Relaxed structures: HfPd4Au4

Films of HfPd4Au4 were cut with (100) or (110) faces. Each has the bulk's composition, and bare surfaces. Indices refer to the conventional cell of the ordered crystal (I4/mmm). The in-plane lattice was held at the bulk's, and all atoms relaxed.

HfPd4Au4 (I4/mmm), relaxed in PBEsol (Quantum ESPRESSO):
{"group": "I4/mmm", "cell": {"a": 8.614, "c": 3.886}, "sites": [["Au", "8i", 0, 0.3301, 0], ["Hf", "2a", 0, 0, 0], ["Pd", "8h", 0.1621, 0.1621, 0.5]]}

The (100) surface of HfPd4Au4 (I4/mmm), 8.6 Å film, relaxed in r2SCAN (VASP):
18
Lattice="3.898 0 0 0 8.7261 0 0 0 20.2374" pbc="T T F"
Au 0 0 6.596
Pd 0 2.978 6.564
Pd 0 5.748 6.564
Au 1.949 1.5 7.936
Hf 1.949 4.363 7.906
Au 1.949 7.226 7.936
Pd 0 2.959 9.336
Pd 0 5.767 9.336
Au 0 0 9.475
Au 1.949 4.363 10.762
Pd 1.949 1.404 10.901
Pd 1.949 7.322 10.901
Hf 0 0 12.332
Au 0 2.863 12.301
Au 0 5.863 12.301
Au 1.949 4.363 13.642
Pd 1.949 1.385 13.674
Pd 1.949 7.341 13.674

The (100) surface of HfPd4Au4 (I4/mmm), 8.6 Å film, relaxed in PBEsol (Quantum ESPRESSO):
18
Lattice="3.8864 0 0 0 8.6138 0 0 0 20.2374" pbc="T T F"
Au 0 0 6.63
Pd 0 2.918 6.604
Pd 0 5.696 6.604
Hf 1.943 4.307 7.925
Au 1.943 1.469 7.965
Au 1.943 7.144 7.965
Pd 0 2.912 9.358
Pd 0 5.701 9.358
Au 0 0 9.474
Au 1.943 4.307 10.764
Pd 1.943 1.394 10.88
Pd 1.943 7.219 10.88
Hf 0 0 12.312
Au 0 2.838 12.273
Au 0 5.776 12.273
Pd 1.943 1.389 13.633
Au 1.943 4.307 13.607
Pd 1.943 7.225 13.633

The (110) surface of HfPd4Au4 (I4/mmm), 12.2 Å film, relaxed in r2SCAN (VASP):
18
Lattice="3.898 0 0 -1.949 6.1703 0 0 0 23.1041" pbc="T T F"
Pd 0 0 6.502
Au 1.949 2.068 6.475
Au 0 4.103 6.475
Hf 1.949 0 8.435
Pd 0 1.976 8.476
Pd 1.949 4.194 8.476
Pd 0 0 10.462
Au 1.949 2.03 10.498
Au 0 4.14 10.498
Pd 1.949 0 12.642
Au 0 2.03 12.606
Au 1.949 4.14 12.606
Pd 1.949 1.976 14.628
Pd 0 4.194 14.628
Hf 0 0 14.669
Pd 1.949 0 16.602
Au 0 2.068 16.629
Au 1.949 4.103 16.629

The (110) surface of HfPd4Au4 (I4/mmm), 12.2 Å film, relaxed in PBEsol (Quantum ESPRESSO):
18
Lattice="3.8864 0 0 -1.9432 6.0909 0 0 0 23.1041" pbc="T T F"
Au 1.943 2.047 6.528
Au 0 4.044 6.528
Pd 0 0 6.555
Hf 1.943 0 8.471
Pd 0 1.97 8.513
Pd 1.943 4.121 8.513
Pd 0 0 10.488
Au 1.943 2.009 10.516
Au 0 4.082 10.516
Pd 1.943 0 12.616
Au 0 2.009 12.588
Au 1.943 4.082 12.588
Hf 0 0 14.634
Pd 1.943 1.97 14.591
Pd 0 4.121 14.591
Pd 1.943 0 16.549
Au 0 2.047 16.576
Au 1.943 4.044 16.576
